Relaxed surfaces of ScGaS3 (P31c)

Miller indices refer to the conventional cell with roughly a = 9.8 Å, c = 18.5 Å. A slab's termination, or an adsorbate's site, needn't be the most stable one. Unless it was free, the lattice is the bulk crystal's, which may come from another functional.

A (10-10) slab (28 Ga, 84 S and 28 Sc atoms), relaxed in r2SCAN+rVV10:
140
Lattice="9.7847 0 0 0 18.5173 0 0 0 31.8476" pbc="T T F"
S 9.771 5.21 6.956
S 9.775 9.093 7.635
S 2.136 12.373 7.59
S 5.647 3.012 7.815
Sc 7.783 4.42 7.891
Ga 1.639 10.351 8.237
S 6.143 14.974 8.342
S 3.539 5.864 8.369
Sc 4.158 13.745 8.447
S 6.238 9.272 8.645
Ga 5.434 1.138 8.82
Sc 1.473 4.814 8.859
S 3.622 18.443 8.894
Ga 8.289 10.092 9.014
S 8.449 12.326 8.969
S 9.284 2.965 9.285
Sc 0.703 13.624 9.52
S 7.071 5.859 9.665
S 2.689 15.15 9.741
S 2.789 9.274 9.934
Sc 4.833 4.714 9.993
S 6.99 18.44 10.085
Ga 8.925 1.05 10.163
Ga 4.969 10.122 10.216
S 4.888 12.378 10.367
Sc 7 13.962 10.408
S 2.79 3.164 10.545
Ga 2.842 0.947 10.715
S 0.699 5.965 10.917
S 9.142 15.197 10.863
S 9.061 9.268 11.175
S 0.749 18.463 11.277
Sc 8.417 4.69 11.404
Ga 1.361 10.152 11.526
S 1.433 12.399 11.561
S 6.284 3.126 11.763
Sc 3.524 14.073 11.888
Ga 6.235 0.942 12.101
S 4.23 5.977 12.101
S 5.657 15.286 12.174
S 5.62 9.33 12.342
S 4.151 0.034 12.46
Sc 2.127 4.777 12.577
Ga 7.705 10.311 12.674
S 7.671 12.523 12.652
Sc 9.759 14.072 13.046
S 0.022 3.177 13.058
Ga 0.039 0.976 13.268
S 7.711 5.999 13.364
S 2.145 9.328 13.534
S 2.094 15.338 13.466
S 7.707 0.04 13.629
Sc 5.588 4.775 13.807
Ga 4.224 10.342 13.844
S 4.189 12.551 13.914
S 3.476 3.263 14.277
Sc 6.308 14.09 14.265
Ga 3.498 1.066 14.405
S 1.407 6.042 14.625
S 8.41 9.362 14.698
S 8.425 15.333 14.723
S 1.429 0.061 14.842
Ga 0.706 10.33 15.047
Sc 9.092 4.807 15.082
S 0.695 12.537 15.104
S 6.989 3.274 15.5
Sc 2.797 14.102 15.539
Ga 7.016 1.077 15.598
S 4.928 6.025 15.865
S 4.915 9.42 15.863
S 4.915 0.161 15.985
S 4.928 15.284 15.983
Ga 7.016 10.336 16.25
Sc 2.797 4.844 16.308
S 6.989 12.533 16.348
S 0.695 3.279 16.744
Ga 0.706 1.072 16.801
Sc 9.092 14.066 16.766
S 1.429 9.32 17.005
S 8.41 0.104 17.15
S 8.425 6.074 17.125
S 1.407 15.301 17.222
Ga 3.498 10.325 17.443
Sc 6.308 4.832 17.583
S 3.476 12.522 17.57
S 4.189 3.293 17.934
Ga 4.224 1.083 18.004
Sc 5.588 14.033 18.04
S 7.707 9.298 18.219
S 2.145 0.069 18.313
S 2.094 6.079 18.382
S 7.711 15.258 18.484
Ga 0.039 10.235 18.579
Sc 9.759 4.814 18.801
S 0.022 12.436 18.79
Ga 7.705 1.053 19.173
S 7.671 3.264 19.196
Sc 2.127 14.036 19.27
S 4.151 9.292 19.388
S 5.62 0.071 19.506
S 5.657 6.027 19.674
Ga 6.235 10.201 19.747
S 4.23 15.235 19.746
Sc 3.524 4.814 19.96
S 6.284 12.385 20.085
Ga 1.361 0.893 20.322
S 1.433 3.141 20.287
Sc 8.417 13.949 20.444
S 0.749 9.205 20.571
S 9.061 0.009 20.672
S 0.699 15.224 20.931
S 9.142 5.938 20.984
Ga 2.842 10.206 21.133
S 2.79 12.422 21.303
Sc 7 4.703 21.439
S 4.888 3.119 21.481
Ga 4.969 0.863 21.631
Ga 8.925 10.309 21.685
S 6.99 9.181 21.763
S 2.789 0.016 21.914
Sc 4.833 13.973 21.855
S 2.689 5.891 22.107
S 7.071 15.118 22.183
Sc 0.703 4.365 22.328
S 9.284 12.224 22.562
Ga 8.289 0.833 22.833
S 8.449 3.067 22.879
S 3.622 9.185 22.954
Ga 5.434 10.397 23.027
Sc 1.473 14.073 22.988
S 6.238 0.013 23.203
Sc 4.158 4.487 23.401
S 6.143 5.716 23.505
S 3.539 15.123 23.479
Ga 1.639 1.092 23.611
S 5.647 12.27 24.032
Sc 7.783 13.678 23.957
S 9.775 18.351 24.212
S 2.136 3.114 24.257
S 9.771 14.469 24.892

A (10-12) slab (28 Ga, 84 S and 28 Sc atoms), relaxed in r2SCAN+rVV10 with the first 96 atoms held:
140
Lattice="9.7847 0 0 0 25.1021 0 0 0 32.3011" pbc="T T F"
Sc 1.409 2.383 11.796
S 2.803 0.148 11.938
S 6.993 8.467 11.881
Ga 2.799 9.707 11.941
S 7.682 21.016 11.873
Sc 5.587 14.656 12.101
Ga 0 21.981 12.226
S 3.5 3.611 12.354
S 6.288 12.151 12.538
Sc 4.892 1.585 12.704
S 3.5 7.639 12.786
Ga 9.088 8.905 12.819
S 1.39 20.183 12.784
S 6.288 24.439 12.825
Sc 2.093 13.857 12.989
Ga 3.481 21.177 13.124
S 6.997 2.778 13.264
S 7.679 15.325 13.259
S 2.803 11.339 13.425
Sc 8.393 0.757 13.589
S 0 6.858 13.701
Ga 5.595 8.08 13.719
S 4.892 19.409 13.701
S 0 23.609 13.717
Sc 8.393 13.037 13.886
Ga 7.001 20.362 14.014
S 0.712 1.965 14.142
S 4.181 14.52 14.148
S 9.089 10.526 14.31
Sc 2.093 25.039 14.485
S 6.282 6.013 14.553
Ga 2.108 7.254 14.623
S 8.392 18.566 14.56
S 3.484 22.799 14.614
Sc 4.892 12.229 14.788
Ga 0.702 19.534 14.917
S 4.181 1.15 15.043
S 0.712 13.695 15.04
S 5.586 9.707 15.207
Sc 5.587 24.224 15.359
S 2.789 5.179 15.464
Ga 8.373 6.439 15.513
S 2.101 17.738 15.465
S 6.996 21.986 15.502
Sc 1.409 11.395 15.663
Ga 4.196 18.711 15.818
S 7.679 0.335 15.923
S 6.997 12.892 15.927
S 2.104 8.88 16.109
S 5.605 16.921 16.348
Sc 9.083 23.412 16.263
S 9.076 4.375 16.353
Ga 4.892 5.616 16.393
S 0.694 21.161 16.407
Sc 7.681 10.582 16.551
Ga 7.691 17.907 16.695
S 3.5 12.059 16.837
S 1.394 24.605 16.833
S 8.377 8.066 16.998
S 5.605 3.554 17.24
S 9.076 16.109 17.244
Sc 2.788 22.577 17.159
Ga 1.391 4.808 17.294
S 4.197 20.339 17.301
Sc 4.191 9.763 17.462
Ga 1.391 17.086 17.592
S 0 11.212 17.686
S 4.892 23.763 17.686
S 4.892 7.244 17.884
Sc 6.301 21.764 18.047
S 2.101 2.746 18.132
S 2.789 15.295 18.124
Ga 7.691 3.986 18.192
S 7.696 19.529 18.189
Sc 0.695 8.935 18.352
Ga 4.892 16.26 18.477
S 6.286 10.437 18.6
S 8.392 22.992 18.605
S 1.395 6.429 18.789
S 8.392 1.918 19.037
S 6.282 14.461 19.035
Sc 0 20.966 18.955
Ga 4.196 3.183 19.07
S 1.395 18.718 19.076
Sc 6.985 8.136 19.24
Ga 8.373 15.456 19.375
S 2.786 9.604 19.51
S 2.104 22.159 19.515
S 7.696 5.618 19.676
Sc 3.501 20.138 19.84
S 4.892 1.136 19.952
Ga 0.702 2.359 19.969
S 4.892 17.888 19.968
Sc 3.501 7.316 20.137
S 9.073 8.799 20.399
S 5.605 21.346 20.393
S 0.107 25.002 7.504
Ga 1.897 0.868 8.311
S 3.488 24.239 8.445
S 1.432 11.776 8.468
S 2.168 2.863 8.96
S 7.735 10.958 9.25
S 6.977 23.424 9.256
Ga 5.408 25.04 9.301
Ga 9.113 24.474 9.535
Ga 3.041 12.255 9.832
S 5.758 1.927 9.967
Sc 4.219 3.94 10.092
S 6.241 5.099 10.093
S 0.671 22.598 10.118
S 4.202 10.264 10.177
Ga 9.736 11.422 10.157
S 3.537 14.233 10.632
Ga 2.732 23.519 10.572
S 9.08 1.018 10.991
Sc 7.782 3.405 11.005
S 0.722 9.275 11.043
Ga 6.417 10.572 10.971
S 4.201 21.784 10.991
S 0.132 4.355 11.265
Ga 6.293 22.756 11.422
S 0.111 13.08 11.641
Sc 6.905 19.18 20.529
S 4.184 4.744 20.638
Ga 6.741 1.96 20.747
Sc 9.773 6.532 21.029
S 8.62 16.835 21.06
S 5.615 7.87 21.292
S 8.957 20.409 21.296
Sc 0.725 18.546 21.442
S 0.912 3.747 21.572
Sc 6.238 5.56 22.061
S 2.723 19.532 22.102
S 2.085 7.063 22.196
S 7.086 2.828 22.66
Sc 2.88 4.876 23.053
S 8.464 6.191 23.111
Sc 9.195 3.966 23.601
S 4.97 5.312 24.049
S 1.391 4.063 24.824

A (10-11) slab (28 Ga, 84 S and 28 Sc atoms), relaxed in r2SCAN+rVV10 with the first 82 atoms held:
140
Lattice="9.7847 0 0 4.8924 20.3641 0 0 0 32.8032" pbc="T T F"
S 8.392 5.39 11.851
S 5.605 11.845 12.138
Sc 9.785 10.373 12.348
S 9.089 18.863 12.25
S 4.197 8.605 12.416
S 10.498 15.317 12.393
Ga 12.583 16.362 12.42
Sc 6.301 0.084 12.523
Ga 10.487 6.096 12.604
S 8.392 1.423 12.677
S 4.892 4.927 12.962
S 11.889 11.353 13.229
S 12.588 18.365 13.344
Sc 6.301 9.848 13.437
S 10.479 8.102 13.521
S 4.184 14.82 13.495
Ga 6.284 15.856 13.526
Sc 4.892 19.967 13.632
Ga 7.001 5.587 13.718
S 2.104 0.91 13.798
S 1.39 4.384 14.032
S 8.392 10.84 14.35
S 6.288 17.865 14.437
Sc 2.788 9.347 14.531
S 6.996 7.591 14.634
S 7.682 14.315 14.582
Ga 9.785 15.341 14.622
Sc 8.393 19.451 14.728
Ga 3.481 5.085 14.815
S 5.605 0.407 14.884
S 7.682 3.871 15.155
S 4.892 10.295 15.419
S 9.785 17.349 15.54
Sc 9.083 8.847 15.65
S 3.484 7.089 15.729
S 11.175 13.801 15.705
Ga 13.265 14.852 15.723
Sc 11.878 18.945 15.833
Ga 9.785 4.572 15.906
S 13.965 20.271 15.992
S 4.184 3.378 16.248
S 11.179 9.837 16.526
S 13.269 16.853 16.643
S 9.785 6.579 16.825
Sc 5.587 8.331 16.751
S 4.892 13.346 16.815
Ga 7.001 14.35 16.82
Sc 5.587 18.438 16.915
Ga 6.284 4.079 17.012
S 7.679 19.766 17.079
S 0.713 2.869 17.344
S 7.679 9.324 17.648
S 6.996 16.352 17.738
Sc 2.093 7.844 17.842
S 6.288 6.081 17.936
S 8.392 12.808 17.891
Ga 10.487 13.839 17.934
Sc 9.083 17.942 18.024
Ga 2.799 3.573 18.118
S 11.179 19.253 18.201
S 6.993 2.374 18.441
S 4.181 8.831 18.741
Sc 8.393 7.339 18.946
S 10.479 15.844 18.852
S 2.803 5.581 19.029
S 11.886 12.297 19.007
Ga 4.196 13.332 19.044
Sc 12.573 17.423 19.134
Ga 9.088 3.078 19.2
S 4.892 18.714 19.271
S 3.5 1.864 19.557
S 10.497 8.319 19.843
S 4.197 15.337 19.956
S 9.089 5.079 20.121
Sc 4.892 6.846 20.053
S 5.605 11.791 20.098
Ga 7.691 12.836 20.125
Sc 6.301 16.922 20.228
Ga 5.595 2.57 20.309
S 8.392 18.261 20.382
S 9.785 1.401 20.668
S 6.997 7.827 20.934
S 2.806 7.447 7.57
S 6.384 17.321 8.091
S 3.5 0.224 8.556
S 9.097 6.955 8.551
Ga 8.175 18.477 8.582
Ga 4.436 8.302 8.706
S 7.614 2.659 8.892
S 4.943 10.401 8.968
S 9.748 16.85 9.203
Sc 5.628 1.485 9.261
Ga 11.105 7.648 9.274
S 5.579 6.52 9.682
Ga 11.682 17.837 9.742
S 12.057 19.93 9.8
S 11.255 9.671 10.211
S 13.284 16.319 10.192
Ga 5.636 17.425 10.198
Sc 9.134 1.366 10.331
Ga 7.791 7.051 10.314
Sc 7.037 11.154 10.329
S 1.436 2.465 10.387
S 2.089 5.909 10.785
S 9.014 12.263 10.857
S 5.558 19.46 11.055
Sc 3.476 10.674 11.269
S 6.937 15.806 11.315
Sc 2.701 0.708 11.369
S 7.717 9.035 11.384
S 4.929 1.887 11.498
Ga 4.147 6.557 11.517
Ga 9.009 16.798 11.48
S 7.69 14.894 20.97
Ga 1.928 2.467 21.052
Sc 11.195 6.367 21.158
S 8.99 11.398 21.196
S 5.57 4.564 21.314
Ga 11.046 12.266 21.278
Sc 9.8 16.379 21.516
S 6.354 0.923 21.635
S 11.96 17.654 21.565
S 3.49 7.314 22.062
Ga 4.425 12.147 22.093
S 2.739 10.805 22.181
S 11.22 14.296 22.221
Ga 8.117 2.034 22.253
Sc 13.253 15.693 22.313
Sc 7.604 5.853 22.391
S 2.258 3.981 22.501
S 5.498 17.167 22.633
S 9.821 6.791 23.189
Sc 6.963 15.375 23.292
Sc 4.259 5.483 23.53
S 4.949 13.752 23.475
S 8.404 3.447 23.814
S 8.957 16.465 23.8
Sc 10.524 4.814 24.334
S 6.333 6.254 24.348
S 2.748 5.221 25.446
